Relaxed point defects in Y3BiS6 (P21/m)

Each is one defect in a periodic cell, named by the atoms that it adds and removes. Nearby atoms may have rearranged, and its site needn't be the most stable one. Unless it was free, the lattice is the bulk crystal's, which may come from another functional.

One interstitial Bi atom (Bi7S36Y18, charge +2, atomic moments summing to 0.7 μB), loosely relaxed in r2SCAN:
61
Lattice="-11.1569 0 0.0016 3.6921 0 -10.7334 0 -12.0394 0" pbc="T T T"
S 2.368 -9.029 -10.003
S 2.327 -5.04 -9.891
S 2.325 -0.978 -9.896
Y -0.331 -9.032 -9.845
Y -0.348 -5.063 -9.757
Y -0.355 -0.978 -9.765
S -3.075 -9.027 -9.728
S -3.058 -5.212 -9.635
S -3.069 -0.774 -9.579
Y -7.248 -11.005 -8.893
Y -7.255 -7.055 -8.896
Y -7.405 -3.011 -8.777
S -0.534 -10.988 -7.955
S -0.552 -7.079 -7.957
S -0.587 -3.013 -8.002
S -5.791 -4.973 -7.803
S -5.81 -1.052 -7.787
S -5.823 -9.026 -7.7
Bi -3.216 -10.969 -7.417
Bi -3.24 -7.143 -7.343
Bi -3.476 -3.025 -7.254
S -8.61 -11.059 -6.522
S -8.616 -6.996 -6.522
S -8.521 -3.013 -6.197
S -2.275 -5.022 -5.718
S -2.272 -0.991 -5.729
S -2.211 -9.002 -5.632
Y -7.071 -5.155 -5.45
Y -0.208 -3.012 -5.365
Y -7.087 -0.866 -5.42
Y -0.04 -11.007 -5.29
Y -7.337 -9.023 -5.349
Y -0.049 -7.066 -5.293
S -5.024 -11.008 -4.981
S -5.01 -7.067 -4.981
S -5.015 -3.012 -4.971
S 1.256 -9.034 -4.068
S 1.115 -4.992 -4
S 1.14 -1.036 -4.001
Bi -3.871 -5.076 -3.413
Bi -3.864 -0.946 -3.44
Bi -4.089 -9.036 -3.238
S -1.593 -11.025 -2.955
Y -8.57 -3.03 -2.956
S -1.599 -7.031 -2.941
S -1.661 -3 -2.945
S -6.751 -5.061 -2.757
S -6.785 -9.031 -2.688
S -6.754 -0.999 -2.706
Y -0.1 -9.028 -1.722
Y -0.306 -5.059 -1.637
Y -0.292 -0.956 -1.639
S -4.323 -11.043 -0.951
S -4.324 -7.028 -0.952
Y -7.066 -11.025 -0.87
Y -7.068 -7.031 -0.874
S -4.225 -3.037 -0.905
S -9.779 -11.068 -0.655
S -9.783 -6.988 -0.657
S -9.891 -3.011 -0.643
Bi -6.788 -3.005 -0.421

S in place of one Y atom (Bi6S37Y17, charge +1), loosely relaxed in r2SCAN:
60
Lattice="-11.1569 0 0.0016 3.6921 0 -10.7334 0 -12.0394 0" pbc="T T T"
S 2.258 -5.019 -10.068
S 2.348 -9.087 -10.015
S 2.35 -0.95 -10.019
Y -0.359 -9.048 -9.871
Y -0.441 -5.023 -9.852
Y -0.357 -0.996 -9.872
S -3.071 -9.097 -9.833
S -3.168 -5.021 -9.798
S -3.07 -0.943 -9.833
Y -7.143 -11.038 -8.924
Y -7.408 -7.001 -8.889
Y -7.411 -3.036 -8.89
S -0.45 -11.04 -8.053
S -0.673 -7.033 -8.064
S -0.673 -3.007 -8.065
S -5.798 -8.92 -7.836
S -5.799 -1.119 -7.831
S -5.991 -5.018 -7.711
Bi -2.958 -11.033 -7.453
Bi -3.426 -7.022 -7.333
Bi -3.435 -3.003 -7.33
S -8.516 -11.037 -6.667
S -8.734 -7.13 -6.482
S -8.735 -2.905 -6.479
S -2.375 -8.935 -5.752
S -2.377 -1.097 -5.754
S -2.337 -5.019 -5.713
Y -7.213 -9.101 -5.535
Y -7.219 -0.935 -5.53
Y -0.186 -7.084 -5.401
Y -7.496 -5.017 -5.362
Y -0.189 -2.957 -5.402
S -5.069 -11.042 -5.039
S -5.168 -6.984 -5.03
S -5.169 -3.063 -5.027
S -0.091 -11.035 -4.546
S 1.11 -5.022 -4.196
S 1.102 -9.381 -4.125
S 1.102 -0.661 -4.136
Bi -4.195 -8.982 -3.433
Bi -4.196 -1.085 -3.427
Bi -4.187 -5.035 -3.317
S -1.521 -11.04 -2.992
S -1.531 -7.091 -2.959
S -1.53 -2.943 -2.961
S -6.911 -8.989 -2.801
S -6.911 -1.051 -2.797
S -6.862 -5.022 -2.715
Y -0.182 -5.018 -1.812
Y -0.103 -8.945 -1.621
Y -0.094 -1.094 -1.623
S -4.227 -11.04 -1.113
Y -7.014 -11.039 -0.987
S -4.356 -7.012 -1.026
S -4.355 -3.028 -1.026
Y -7.079 -7.034 -0.868
Y -7.078 -3.007 -0.866
S -9.729 -11.038 -0.726
S -9.784 -6.981 -0.626
S -9.782 -3.061 -0.625

S in place of one Y atom (Bi6S37Y17, charge +3), loosely relaxed in r2SCAN:
60
Lattice="-11.1569 0 0.0016 3.6921 0 -10.7334 0 -12.0394 0" pbc="T T T"
S -3.145 -9.401 -10.048
S 2.442 -9.051 -10.046
S 2.292 -5.015 -10.043
S 2.445 -0.972 -10.046
S -3.141 -0.631 -10.044
Y -0.219 -9.003 -9.868
Y -0.213 -1.036 -9.863
S -3.147 -5.028 -9.805
Y -0.439 -5.02 -9.792
Y -7.215 -11.03 -8.884
Y -7.332 -6.981 -8.917
Y -7.332 -3.045 -8.921
S -0.692 -11.037 -8.22
S -0.724 -7.117 -8.073
S -0.739 -2.92 -8.073
S -5.814 -8.987 -7.739
S -5.85 -5.012 -7.688
S -5.817 -1.038 -7.74
Bi -3.523 -6.992 -7.211
Bi -3.537 -3.044 -7.2
Bi -3.539 -11.038 -7.14
S -8.689 -11.03 -6.678
S -8.716 -7.031 -6.597
S -8.715 -2.987 -6.599
S -2.346 -9.078 -5.696
S -2.359 -5.015 -5.719
S -2.344 -0.944 -5.693
Y -0.083 -11.041 -5.646
Y -7.448 -9.032 -5.395
Y -0.098 -7.051 -5.369
Y -7.462 -5.01 -5.364
Y -0.101 -2.992 -5.37
Y -7.449 -0.988 -5.39
S -5.226 -11.038 -4.983
S -5.161 -6.975 -5.002
S -5.165 -3.059 -4.994
S 1.081 -9.156 -4.175
S 1.182 -5.019 -4.161
S 1.083 -0.884 -4.18
Bi -4.34 -8.937 -3.338
Bi -4.056 -5.025 -3.32
Bi -4.349 -1.108 -3.323
S -1.561 -7.003 -2.974
S -1.566 -3.025 -2.978
S -6.901 -9 -2.772
S -6.908 -1.043 -2.764
S -6.791 -5.014 -2.731
S -1.795 -11.035 -2.332
Y -0.068 -8.865 -1.775
Y -0.14 -5.01 -1.789
Y -0.07 -1.17 -1.78
S -3.599 -11.04 -1.257
Y -7.078 -7.012 -0.961
S -4.346 -7.047 -0.982
S -4.346 -2.987 -0.981
Y -7.077 -3.028 -0.942
S -9.497 -11.043 -0.626
S -9.748 -6.981 -0.623
S -9.743 -3.048 -0.622
S -7.336 -11.039 -0.509

S in place of one Y atom (Bi6S37Y17, charge -1), relaxed in r2SCAN:
60
Lattice="-11.1569 0 0.0016 3.6921 0 -10.7334 0 -12.0394 0" pbc="T T T"
S 2.346 -9.054 -10.123
S 2.262 -4.99 -10.102
S 2.322 -0.946 -9.99
Y -0.35 -9.092 -9.861
S -3.084 -9.13 -9.813
S -3.154 -5.065 -9.803
Y -0.431 -5.05 -9.808
Y -0.391 -1.054 -9.832
S -3.093 -1.01 -9.827
Y -7.385 -7 -8.963
Y -7.238 -10.977 -8.882
Y -7.41 -3.017 -8.892
S -0.508 -11.078 -8.038
S -0.69 -7.087 -8.045
S -0.68 -3.045 -8.005
S -5.903 -8.918 -7.761
S -5.837 -1.069 -7.828
S -5.993 -4.997 -7.727
Bi -3.032 -11.027 -7.445
Bi -3.404 -7.094 -7.284
Bi -3.564 -3.122 -7.331
S -8.573 -11.039 -6.593
S -8.75 -6.945 -6.642
S -8.719 -2.818 -6.538
S -2.549 -1.192 -5.843
S -2.356 -8.975 -5.74
S -2.431 -5.062 -5.718
Y -7.202 -0.891 -5.469
Y -7.488 -8.971 -5.418
Y -7.535 -4.931 -5.388
Y -0.093 -7.05 -5.349
Y -0.111 -2.608 -5.322
S -5.063 -11.053 -5.016
S -5.216 -7.037 -5.007
S -5.215 -3.1 -5.016
S -0.04 -11.749 -4.677
S 1.073 -4.845 -4.241
S 1.323 -8.822 -4.057
S -9.657 -0.818 -3.818
Bi -4.05 -1.056 -3.458
Bi -4.213 -9.033 -3.409
Bi -4.185 -5.107 -3.376
S -1.4 -11.243 -3.15
S -1.574 -7.019 -2.96
S -1.52 -2.877 -2.952
S -6.814 -9.067 -2.74
S -6.899 -5.072 -2.727
S -6.791 -1.099 -2.749
Y -0.01 -8.951 -1.837
Y -0.158 -4.995 -1.841
Y -0.066 -1.059 -1.566
S -4.228 -11.088 -1.087
S -4.361 -7.056 -0.992
S -4.329 -3.073 -0.967
Y -7.013 -11.104 -0.949
Y -7.078 -7.068 -0.866
Y -7.045 -3.063 -0.877
S -9.725 -11.006 -0.652
S -9.776 -6.962 -0.661
S -9.761 -3.065 -0.596

S in place of one Y atom (Bi6S37Y17, charge -3), loosely relaxed in r2SCAN:
60
Lattice="-11.1569 0 0.0016 3.6921 0 -10.7334 0 -12.0394 0" pbc="T T T"
S 2.265 -5.005 -10.079
S 2.191 -8.981 -10.024
S 2.199 -1.025 -10.022
Y -0.568 -9.114 -9.924
Y -0.414 -5.031 -9.934
Y -0.56 -0.95 -9.921
S -3.135 -5.025 -9.798
S -3.251 -8.775 -9.551
S -3.246 -1.29 -9.524
Y -7.393 -11.019 -8.992
Y -7.387 -7.02 -8.918
Y -7.386 -2.989 -8.916
S -0.59 -7.02 -8.055
S -0.586 -3.049 -8.051
S -0.619 -11.052 -7.994
S -5.966 -5.004 -7.807
S -6.015 -9.015 -7.73
S -6.019 -0.982 -7.735
Bi -3.258 -7.095 -7.557
Bi -3.256 -3.032 -7.56
Bi -3.315 -11.087 -7.411
S -8.76 -11.013 -6.582
S -8.72 -6.972 -6.556
S -8.716 -3.022 -6.552
S -2.342 -9.045 -5.791
S -2.332 -1.008 -5.789
S -2.137 -5.017 -5.676
Y -7.464 -9.017 -5.39
Y -7.462 -0.969 -5.391
Y -0.11 -11.032 -5.316
Y -0.123 -6.994 -5.316
Y -7.342 -4.998 -5.345
Y -0.115 -3.032 -5.314
S -5.173 -11.049 -5.068
S -5.137 -6.935 -5.076
S -5.115 -3.109 -5.087
S 1.167 -9.006 -4.113
S 1.233 -5.012 -4.105
S 1.168 -1.01 -4.114
Bi -3.895 -5.027 -3.58
Bi -4.315 -8.973 -3.415
Bi -4.308 -1.077 -3.423
S -1.52 -11.025 -2.982
S -1.582 -7.008 -2.932
S -1.579 -3.006 -2.93
S -6.863 -9.028 -2.785
S -6.858 -1.034 -2.789
S -6.815 -5.018 -2.679
Y -0.143 -5.008 -1.783
Y -0.139 -9.081 -1.709
Y -0.139 -0.933 -1.713
S -3.889 -11.043 -1.327
Y -7.126 -7.073 -0.957
S -4.399 -7.086 -0.984
S -4.395 -2.972 -0.98
Y -7.125 -2.97 -0.945
S -9.825 -11.026 -0.609
S -9.81 -7.01 -0.638
S -9.813 -3.005 -0.639
S -5.717 -11.056 -0.367

S in place of one Y atom (Bi6S37Y17, charge -5), loosely relaxed in r2SCAN:
60
Lattice="-11.1569 0 0.0016 3.6921 0 -10.7334 0 -12.0394 0" pbc="T T T"
S 2.274 -5.051 -10.071
Y -0.531 -9.081 -10.013
S 2.221 -8.995 -10.019
S 2.199 -1.068 -10.033
Y -0.554 -0.876 -9.97
Y -0.396 -5.01 -9.867
S -3.122 -5.006 -9.741
S -3.219 -8.751 -9.501
S -3.223 -1.251 -9.53
Y -7.405 -11.069 -8.987
Y -7.36 -7.052 -8.901
Y -7.408 -3.026 -8.924
S -0.632 -10.985 -8.015
S -0.563 -7.022 -8.006
S -0.564 -2.976 -8.024
S -5.984 -5.011 -7.84
S -6.037 -1.051 -7.806
S -6.012 -9.079 -7.726
Bi -3.301 -10.951 -7.47
Bi -3.204 -6.973 -7.545
Bi -3.208 -2.928 -7.519
S -8.777 -11.093 -6.596
S -8.71 -7.008 -6.55
S -8.731 -3.063 -6.569
S -2.388 -9.051 -5.792
S -2.284 -1.004 -5.779
S -2.102 -4.996 -5.637
Y -7.444 -9.085 -5.384
Y -7.343 -5.018 -5.351
Y -7.417 -1.029 -5.396
Y -0.128 -11.078 -5.321
Y -0.113 -6.984 -5.275
Y -0.105 -3.032 -5.288
S -5.243 -11.371 -5.113
S -5.127 -6.646 -5.121
S -5.137 -3.092 -5.087
S 1.114 -9.051 -4.159
S 1.269 -5.018 -4.077
S 1.204 -1.028 -4.104
Bi -4.706 -8.974 -3.895
Bi -4 -4.984 -3.514
Bi -4.341 -1.107 -3.463
S -1.474 -11.084 -2.968
S -1.526 -7.013 -2.9
S -1.518 -3.013 -2.885
S -7.099 -8.92 -2.755
S -6.88 -1.09 -2.751
S -6.796 -4.98 -2.66
Y -0.129 -5.04 -1.766
Y -0.14 -9.1 -1.735
Y -0.103 -0.952 -1.709
S -3.813 -11.083 -1.258
Y -7.081 -7.048 -0.946
S -4.387 -6.975 -0.906
Y -7.1 -2.962 -0.894
S -4.382 -2.993 -0.898
S -9.805 -11.033 -0.581
S -9.783 -7.036 -0.608
S -9.782 -3.036 -0.617
S -5.71 -10.975 -0.431

S in place of one Y atom (Bi6S37Y17, charge +2, atomic moments summing to 0.7 μB), loosely relaxed in r2SCAN:
60
Lattice="-11.1569 0 0.0016 3.6921 0 -10.7334 0 -12.0394 0" pbc="T T T"
S -3.083 -9.377 -10.005
S 2.383 -9.016 -10.009
S 2.291 -5.015 -10.041
S 2.384 -1.009 -10.01
S -3.078 -0.653 -10.003
Y -0.259 -8.979 -9.838
S -3.161 -5.025 -9.815
Y -0.452 -5.018 -9.807
Y -0.255 -1.058 -9.836
Y -7.19 -11.032 -9.028
Y -7.332 -6.987 -8.922
Y -7.332 -3.04 -8.924
S -0.677 -11.036 -8.206
S -0.715 -7.077 -8.049
S -0.728 -2.958 -8.048
S -5.805 -8.992 -7.76
S -5.806 -1.035 -7.763
S -5.853 -5.012 -7.691
Bi -3.54 -7.014 -7.195
Bi -3.548 -3.027 -7.19
Bi -3.529 -11.042 -7.15
S -8.656 -11.031 -6.713
S -8.698 -7.026 -6.584
S -8.698 -2.997 -6.585
Y -0.025 -11.046 -5.66
S -2.344 -9.076 -5.702
S -2.355 -5.014 -5.72
S -2.337 -0.947 -5.699
Y -7.44 -9.047 -5.409
Y -0.097 -7.048 -5.357
Y -0.099 -2.997 -5.357
Y -7.44 -0.977 -5.404
Y -7.437 -5.011 -5.344
S -5.219 -11.039 -4.991
S -5.155 -6.972 -4.997
S -5.159 -3.058 -4.992
S 1.07 -9.146 -4.178
S 1.19 -5.021 -4.153
S 1.076 -0.898 -4.179
Bi -4.342 -8.935 -3.331
Bi -3.929 -5.024 -3.321
Bi -4.349 -1.109 -3.317
S -1.585 -6.987 -2.983
S -1.584 -3.043 -2.983
S -6.902 -9.006 -2.774
S -6.905 -1.032 -2.765
S -6.771 -5.011 -2.724
S -1.944 -11.033 -2.347
Y -0.134 -5.014 -1.785
Y -0.086 -8.963 -1.725
Y -0.089 -1.071 -1.729
S -3.739 -11.038 -1.237
Y -7.087 -7.01 -0.97
S -4.348 -7.048 -0.983
Y -7.088 -3.024 -0.951
S -4.35 -2.985 -0.982
S -9.792 -11.039 -0.767
S -9.764 -7.003 -0.633
S -9.762 -3.029 -0.633
S -6.905 -11.036 -0.504

S in place of one Y atom (Bi6S37Y17, charge -2, atomic moments summing to 0.7 μB), loosely relaxed in r2SCAN:
60
Lattice="-11.1569 0 0.0016 3.6921 0 -10.7334 0 -12.0394 0" pbc="T T T"
S 2.324 -9.015 -10.082
S 2.269 -4.968 -10.115
S 2.323 -0.925 -10.09
S -3.115 -9.101 -9.807
Y -0.38 -9.076 -9.827
S -3.163 -5.054 -9.824
Y -0.437 -5.049 -9.818
S -3.095 -1.003 -9.816
Y -0.381 -1.033 -9.822
Y -7.385 -6.977 -8.968
Y -7.396 -2.959 -8.968
Y -7.265 -10.984 -8.912
S -0.491 -11.065 -8.005
S -0.702 -7.065 -8.039
S -0.675 -3.049 -8.013
S -5.822 -1.043 -7.866
S -5.912 -8.904 -7.759
S -5.982 -4.968 -7.762
Bi -3.013 -11.061 -7.425
Bi -3.482 -7.109 -7.257
Bi -3.541 -3.109 -7.334
S -8.531 -11.044 -6.596
S -8.738 -6.946 -6.637
S -8.682 -2.843 -6.584
S -2.511 -1.177 -5.839
S -2.363 -8.968 -5.732
S -2.418 -5.054 -5.727
Y -7.159 -0.916 -5.478
Y -7.501 -8.981 -5.4
Y -0.091 -7.056 -5.358
Y -7.492 -4.934 -5.402
Y -0.081 -2.673 -5.333
S -5.045 -11.07 -5.015
S -5.219 -7.028 -5.006
S -5.184 -3.077 -5.016
S 0.044 -0.093 -4.591
S 1.114 -4.89 -4.235
S 1.258 -8.882 -4.082
S -9.44 -0.985 -3.8
Bi -4.133 -9.149 -3.409
Bi -4.106 -5.178 -3.373
Bi -4.015 -1.11 -3.42
S -1.6 -6.949 -2.978
S -1.557 -2.937 -2.977
S -1.788 -10.988 -2.742
S -6.809 -9.077 -2.74
S -6.876 -5.06 -2.733
S -6.698 -1.08 -2.731
Y -0.089 -8.946 -1.85
Y -0.113 -4.956 -1.834
Y -0.123 -0.934 -1.818
S -4.327 -11.055 -0.998
S -4.363 -7.044 -0.985
S -4.323 -3.06 -0.958
Y -7.072 -11.088 -0.935
Y -7.084 -7.065 -0.896
Y -7.054 -3.05 -0.888
S -9.765 -10.967 -0.695
S -9.785 -6.954 -0.663
S -9.778 -2.971 -0.657

S in place of one Y atom (Bi6S37Y17, charge -4, atomic moments summing to 0.6 μB), loosely relaxed in r2SCAN:
60
Lattice="-11.1569 0 0.0016 3.6921 0 -10.7334 0 -12.0394 0" pbc="T T T"
S 2.27 -5.039 -10.072
Y -0.549 -9.084 -9.965
S 2.207 -8.999 -10.02
S 2.196 -1.06 -10.025
Y -0.559 -0.907 -9.969
Y -0.407 -5.003 -9.903
S -3.133 -5.015 -9.769
S -3.235 -8.746 -9.517
S -3.237 -1.256 -9.54
Y -7.401 -11.058 -8.992
Y -7.375 -7.048 -8.911
Y -7.391 -3.019 -8.919
S -0.618 -11.017 -8.009
S -0.572 -7.001 -8.029
S -0.575 -2.99 -8.034
S -5.977 -5.028 -7.822
S -6.025 -1.024 -7.761
S -6.018 -9.06 -7.734
Bi -3.226 -6.994 -7.549
Bi -3.224 -2.946 -7.546
Bi -3.295 -10.979 -7.428
S -8.756 -11.057 -6.581
S -8.711 -7.016 -6.552
S -8.719 -3.052 -6.557
S -2.329 -9.037 -5.79
S -2.318 -0.994 -5.793
S -2.126 -5.012 -5.654
Y -7.433 -9.06 -5.38
Y -7.346 -5.025 -5.354
Y -7.43 -1.01 -5.387
Y -0.111 -11.055 -5.32
Y -0.116 -7.008 -5.293
Y -0.108 -3.046 -5.298
S -5.225 -11.121 -5.074
S -5.142 -6.838 -5.097
S -5.144 -3.124 -5.095
S 1.165 -9.04 -4.121
S 1.248 -5.031 -4.092
S 1.178 -1.028 -4.111
Bi -4.441 -8.955 -3.579
Bi -3.98 -4.994 -3.557
Bi -4.367 -1.071 -3.494
S -1.505 -11.064 -2.983
S -1.553 -7.031 -2.915
S -1.554 -3.023 -2.914
S -6.934 -8.972 -2.768
S -6.89 -1.049 -2.763
S -6.813 -5.001 -2.676
Y -0.146 -5.035 -1.779
Y -0.144 -9.108 -1.723
Y -0.136 -0.957 -1.715
S -3.866 -11.047 -1.324
Y -7.108 -7.047 -0.937
S -4.398 -7.015 -0.939
Y -7.114 -2.961 -0.924
S -4.395 -2.986 -0.943
S -9.819 -11.049 -0.597
S -9.801 -7.039 -0.629
S -9.801 -3.031 -0.631
S -5.715 -10.999 -0.393

S in place of one Bi atom (Bi5S37Y18, charge +1), relaxed in r2SCAN:
60
Lattice="-11.1569 0 0.0016 3.6921 0 -10.7334 0 -12.0394 0" pbc="T T T"
S 2.277 -5.016 -10.098
S 2.295 -9.079 -10.032
S 2.281 -0.957 -10.032
Y -0.41 -8.926 -9.892
Y -0.423 -1.111 -9.888
S -3.117 -8.949 -9.779
Y -0.406 -5.017 -9.826
S -3.122 -1.088 -9.776
S -3.158 -5.014 -9.729
Y -7.389 -7.039 -8.98
Y -7.391 -2.989 -8.979
Y -7.209 -11.046 -8.935
S -0.704 -7.038 -8.01
S -0.704 -3.002 -8.005
S -0.607 -11.029 -7.904
S -5.9 -8.941 -7.787
S -5.899 -1.099 -7.786
S -5.825 -5.017 -7.735
Bi -3.594 -7.044 -7.528
Bi -3.585 -3.035 -7.542
S -2.539 -11.03 -7.011
S -8.667 -11.032 -6.624
S -8.658 -6.979 -6.596
S -8.661 -3.052 -6.595
S -2.297 -9.34 -5.798
S -2.358 -5.018 -5.838
S -2.295 -0.674 -5.807
Y -7.368 -9.018 -5.425
Y -0.02 -6.986 -5.387
Y -0.021 -3.064 -5.381
Y -7.368 -1.008 -5.428
Y -7.34 -5.013 -5.341
Y 0.071 -11.047 -5.178
S -5.192 -11.039 -4.989
S -5.071 -7.1 -5.011
S -5.077 -2.944 -5.018
S 1.256 -8.964 -4.103
S 1.242 -5.024 -4.135
S 1.256 -1.085 -4.101
Bi -3.84 -5.024 -3.551
Bi -4.321 -9.12 -3.259
Bi -4.324 -0.937 -3.267
S -1.598 -7.026 -3.102
S -1.598 -3.012 -3.099
S -1.534 -11.039 -2.915
S -6.897 -9.069 -2.694
S -6.757 -5.016 -2.728
S -6.898 -0.971 -2.699
Y -0.181 -9.021 -1.78
Y -0.157 -5.019 -1.818
Y -0.183 -1.019 -1.775
S -4.345 -7.01 -0.981
S -4.344 -3.024 -0.98
S -4.388 -11.039 -0.913
Y -7.096 -6.994 -0.929
Y -7.097 -3.038 -0.931
S -9.8 -11.039 -0.699
Y -7.127 -11.042 -0.729
S -9.805 -7.007 -0.683
S -9.804 -3.032 -0.681

Y in place of one S atom (Bi6S35Y19, charge +1, atomic moments summing to 1.2 μB), relaxed in r2SCAN:
60
Lattice="-11.1569 0 0.0016 3.6921 0 -10.7334 0 -12.0394 0" pbc="T T T"
S 2.429 -0.998 -10.126
Y -0.403 -9.118 -10.031
S 2.413 -9.064 -10.023
S 2.386 -5.031 -10.04
Y -0.319 -5.181 -9.753
Y -0.241 -1.085 -9.771
S -3.045 -8.992 -9.686
S -3.035 -5.105 -9.683
S -2.974 -1.152 -9.66
Y -6.989 -11.106 -9.276
Y -7.168 -6.933 -8.999
Y -7.311 -3.01 -8.931
Bi -4.06 -11.12 -8.132
S -0.176 -11.077 -7.999
S -0.356 -7.302 -8.004
S -0.549 -3.128 -7.97
S -5.829 -4.995 -7.727
S -5.996 -9.049 -7.633
S -6.011 -0.993 -7.625
Y 1.611 -9.216 -7.403
Bi -3.21 -3.059 -7.332
Bi -3.628 -7.09 -7.152
S -8.64 -2.962 -6.554
S -8.489 -6.97 -6.543
S -2.347 -5.084 -5.701
S -2.351 -8.866 -5.627
S -2.3 -1.301 -5.6
Y -0.816 -11.158 -5.366
Y -0.238 -6.953 -5.295
Y -7.307 -4.929 -5.33
Y -0.045 -2.993 -5.295
Y -7.404 -0.984 -5.269
Y -7.185 -8.96 -5.12
S -5.184 -11.062 -4.905
S -5.145 -7.01 -4.9
S -5.179 -3.009 -4.949
S 1.114 -9.26 -4.603
S 1.123 -0.773 -4.342
S 1.275 -5.055 -4.137
Bi -3.954 -9.051 -3.398
Bi -4.277 -0.944 -3.276
Bi -4.078 -4.835 -3.211
S -1.508 -7.027 -2.868
S -1.518 -3.122 -2.898
S -1.726 -10.997 -2.835
S -6.781 -5.045 -2.656
S -6.912 -1.08 -2.606
S -6.817 -9.088 -2.537
Y -0.02 -9.038 -1.982
Y -0.133 -1.076 -1.895
Y -0.02 -5.032 -1.768
S -9.751 -11.077 -1.021
S -4.265 -7.035 -0.983
S -4.394 -11.215 -0.927
S -4.286 -3.117 -0.899
Y -6.997 -7.046 -0.833
Y -7.023 -3.117 -0.783
Y -7.116 -11.095 -0.716
S -9.698 -7.106 -0.701
S -9.716 -2.981 -0.649

Y in place of one S atom (Bi6S35Y19, charge +3), loosely relaxed in r2SCAN:
60
Lattice="-11.1569 0 0.0016 3.6921 0 -10.7334 0 -12.0394 0" pbc="T T T"
S 2.102 -8.832 -10.331
S 2.104 -1.2 -10.326
S 2.211 -5.017 -10.08
S -3.243 -9.116 -9.774
Y -0.512 -9.022 -9.802
Y -0.441 -5.021 -9.805
Y -0.511 -1.009 -9.806
S -3.239 -0.917 -9.771
S -3.167 -5.011 -9.714
Y 2.717 -11.034 -9.013
Y -7.473 -6.977 -8.964
Y -7.471 -3.058 -8.964
Y -4.961 -11.034 -8.892
S 0.199 -11.035 -7.986
S -0.7 -7.023 -7.987
S -0.687 -3.006 -7.992
S -6.617 -9.316 -7.774
S -5.994 -5.016 -7.79
S -6.617 -0.714 -7.775
Bi -3.33 -6.884 -7.274
Bi -3.313 -3.134 -7.276
S -8.749 -6.986 -6.568
S -8.74 -3.037 -6.563
Bi -3.017 -11.026 -6.55
S -2.395 -5.014 -5.662
S -2.34 -8.622 -5.56
S -2.316 -1.413 -5.552
Y -7.418 -5.016 -5.401
Y -7.338 -8.79 -5.262
Y -0.059 -7.032 -5.299
Y -0.053 -3.017 -5.295
Y -7.327 -1.225 -5.259
Y -0.321 -11.052 -5.236
S -5.231 -7.007 -4.981
S -5.228 -3.022 -4.982
S -5.016 -11.042 -4.843
S 1.275 -9.186 -4.26
S 1.28 -0.863 -4.248
S 1.217 -5.026 -4.067
Bi -3.981 -8.916 -3.237
Bi -4.326 -5.034 -3.178
Bi -3.969 -1.153 -3.246
S -1.631 -11.044 -2.905
S -1.554 -7.025 -2.914
S -1.556 -3.015 -2.91
S -6.784 -8.935 -2.684
S -6.931 -5.016 -2.682
S -6.781 -1.096 -2.68
Y -0.078 -9.001 -1.841
Y -0.155 -5.019 -1.756
Y -0.074 -1.043 -1.836
Y -7.02 -11.034 -1.141
S -4.426 -6.995 -0.957
S -4.426 -3.037 -0.95
S -4.37 -11.031 -0.912
Y -7.163 -6.996 -0.811
Y -7.163 -3.034 -0.816
S -9.835 -11.038 -0.561
S -9.816 -7.047 -0.614
S -9.813 -2.994 -0.611

Y in place of one S atom (Bi6S35Y19, charge +5), relaxed in r2SCAN:
60
Lattice="-11.1569 0 0.0016 3.6921 0 -10.7334 0 -12.0394 0" pbc="T T T"
S 2.243 -8.706 -10.33
S 2.259 -1.174 -10.166
Y -0.523 -0.909 -10.107
S 2.395 -4.965 -10.019
Y -0.372 -8.966 -9.806
Y -0.267 -4.897 -9.821
S -3.116 -8.916 -9.611
S -2.992 -4.943 -9.642
S -3.164 -0.935 -9.639
Y -7.774 -10.847 -9.33
Y -7.281 -6.973 -8.982
Y -7.115 -3.084 -9.041
S 0.373 -10.952 -8.076
S -0.47 -2.779 -8.066
S -0.552 -6.959 -7.986
S -6.214 -9.215 -7.741
S -5.752 -5.024 -7.736
S -6.711 -0.652 -7.576
Bi -3.167 -7.043 -7.519
Y 1.643 -1.143 -7.536
Bi -3.476 -3.269 -7.26
Bi -4.24 -10.942 -7.127
S -8.614 -7.051 -6.605
S -8.522 -3.283 -6.542
S -2.602 -9.156 -5.874
S -2.382 -0.988 -5.851
S -2.272 -4.996 -5.702
Y -0.616 -10.943 -5.442
Y -0.14 -3.201 -5.369
Y 0.057 -7.026 -5.339
Y -7.239 -5.179 -5.318
Y -7.351 -8.944 -5.245
Y -7.086 -1.328 -4.965
S -5.163 -7.063 -4.949
S -5.067 -3.079 -4.928
S 1.233 -0.808 -4.888
S -5.429 -11.071 -4.78
S 1.198 -9.267 -4.38
S 1.278 -5.032 -4.082
Bi -3.243 -1.075 -3.373
Bi -4.249 -5.098 -3.196
Bi -4.284 -8.924 -3.136
S -1.55 -7.045 -3.094
S -1.411 -11.215 -2.861
S -1.29 -2.797 -2.941
S -6.91 -8.936 -2.58
S -6.833 -4.939 -2.639
S -7.639 -0.903 -2.444
Y 0.678 -0.96 -2.116
Y -0.057 -8.937 -1.939
Y -0.161 -5.081 -1.784
S -4.418 -10.884 -0.991
S -4.337 -6.961 -0.968
S -4.32 -2.996 -1.045
Y -7.091 -6.918 -0.777
Y -7.056 -2.927 -0.774
Y -7.14 -10.954 -0.702
S -9.749 -7.008 -0.704
S -9.707 -3.141 -0.695
S -9.816 -10.867 -0.599
